Relaxed point defects in Au3TaTe4 (P-43m)

Each is one defect in a periodic cell, named by the atoms that it adds and removes. Nearby atoms may have rearranged, and its site needn't be the most stable one. Unless it was free, the lattice is the bulk crystal's, which may come from another functional.

One Au vacancy (Au23Ta8Te32), relaxed in r2SCAN+rVV10:
63
Lattice="12.4204 0 0 0 12.4204 0 12.4204 12.4204 12.4204" pbc="T T T"
Au 3.104 9.314 0.008
Au 9.317 9.316 0.008
Au 3.058 3.051 0.063
Au 9.362 3.159 0.063
Te 7.734 1.519 1.519
Te 4.687 4.691 1.519
Te 7.756 7.73 1.544
Te 4.665 10.9 1.544
Te 13.964 7.732 1.552
Te 10.877 10.898 1.552
Te 13.807 1.683 1.683
Te 11.034 4.527 1.683
Ta 3.132 3.105 3.105
Au 6.21 3.105 3.105
Ta 9.288 3.105 3.105
Au 9.362 6.147 3.051
Ta 3.109 9.315 3.105
Au 6.21 9.315 3.105
Ta 9.312 9.315 3.105
Au 12.42 9.315 3.105
Au 3.058 12.484 3.051
Au 15.479 6.147 3.159
Au 9.362 12.484 3.159
Te 13.807 4.527 4.527
Te 11.034 14.104 4.527
Te 7.734 4.691 4.691
Te 10.877 7.732 4.658
Te 17.085 7.73 4.666
Te 7.756 10.9 4.666
Te 13.964 10.898 4.658
Te 17.107 13.939 4.691
Au 9.362 15.471 6.147
Au 15.479 15.58 6.147
Au 9.317 9.314 6.202
Au 15.524 9.316 6.202
Te 7.748 7.745 7.745
Te 13.955 7.742 7.742
Te 10.886 10.889 7.742
Te 17.093 10.885 7.745
Te 7.756 13.964 7.73
Te 13.964 13.973 7.732
Te 10.877 17.078 7.732
Te 17.085 17.087 7.73
Ta 9.321 9.315 9.315
Au 12.42 9.315 9.315
Ta 15.52 9.315 9.315
Au 18.631 9.315 9.315
Au 9.317 12.429 9.316
Au 15.524 12.429 9.314
Au 12.42 15.526 9.315
Ta 15.529 15.526 9.315
Au 18.631 15.526 9.315
Ta 21.732 15.526 9.315
Au 9.317 18.622 9.314
Au 15.524 18.622 9.316
Te 13.955 10.889 10.889
Te 20.168 10.885 10.885
Te 17.085 13.964 10.9
Te 23.297 13.973 10.898
Te 13.964 17.078 10.898
Te 20.176 17.087 10.9
Te 17.093 20.166 10.885
Te 23.306 20.162 10.889
